Relaxed surfaces of SmCo2Si2 (I4/mmm)

Miller indices refer to the conventional cell with roughly a = 3.9 Å, c = 9.8 Å. A slab's termination, or an adsorbate's site, needn't be the most stable one. Unless it was free, the lattice is the bulk crystal's, which may come from another functional.

A (001) slab with C added as an adsorbate (CCo8Si8Sm4), relaxed in RPBE with the first 12 atoms held:
21
Lattice="3.9416 3.9416 0 -3.9416 3.9416 0 0 0 24.1202" pbc="T T F"
Si 0 0 6.614
Si 0 3.942 6.614
Co 0 1.971 7.688
Co -1.971 3.942 7.688
Co 1.971 3.942 7.688
Co 0 5.912 7.688
Si -1.971 1.971 8.852
Si 1.971 1.971 8.852
Sm 0 0 10.157
Sm 0 3.942 10.157
Si -1.971 1.971 11.463
Si 1.971 1.971 11.463
Co 0 1.924 12.609
Co -2.005 3.941 12.622
Co 2.005 3.941 12.622
Co 0 5.928 12.637
Si 0 3.949 13.813
Si 0 7.859 13.918
Sm -1.912 2.01 15.133
Sm 1.912 2.01 15.133
C 0 3.608 15.622

A (001) slab with CH3 added as an adsorbate (CCo8H3Si8Sm4), relaxed in RPBE with the first 12 atoms held:
24
Lattice="3.9416 3.9416 0 -3.9416 3.9416 0 0 0 24.1202" pbc="T T F"
Sm -1.971 1.971 6.675
Sm 1.971 1.971 6.675
Si 0 0 7.738
Si 0 3.942 7.738
Co 0 1.971 8.971
Co -1.971 3.942 8.971
Co 1.971 3.942 8.971
Co 0 5.912 8.971
Si -1.971 1.971 10.157
Si 1.971 1.971 10.157
Sm 0 0 11.463
Sm 0 3.942 11.463
Si -1.971 1.971 12.82
Si -1.969 5.912 12.82
Co 0 1.954 13.963
Co -1.99 3.941 13.966
Co 1.988 3.941 13.964
Co 0 5.932 13.968
Si 0.001 3.941 15.015
Si -0.003 0.006 15.201
C -0.013 0.028 17.113
H -2.997 4.355 17.489
H 3.116 4.616 17.474
H -0.168 6.894 17.501

A (001) slab with CH3 added as an adsorbate (CCo8H3Si8Sm4), relaxed in RPBE with the first 12 atoms held:
24
Lattice="3.9416 3.9416 0 -3.9416 3.9416 0 0 0 24.1202" pbc="T T F"
Si 0 0 6.614
Si 0 3.942 6.614
Co 0 1.971 7.688
Co -1.971 3.942 7.688
Co 1.971 3.942 7.688
Co 0 5.912 7.688
Si -1.971 1.971 8.852
Si 1.971 1.971 8.852
Sm 0 0 10.157
Sm 0 3.942 10.157
Si -1.971 1.971 11.463
Si 1.971 1.971 11.463
Co -0.001 1.969 12.642
Co -1.973 3.942 12.604
Co 0 5.912 12.642
Co 1.971 3.941 12.682
Si -3.877 3.94 13.862
Si -0.068 3.941 13.857
Sm 1.968 5.756 15.037
Sm 1.968 2.128 15.055
C 1.93 3.869 17.087
H 1.056 3.31 17.486
H 2.831 3.408 17.544
H 1.851 4.841 17.623
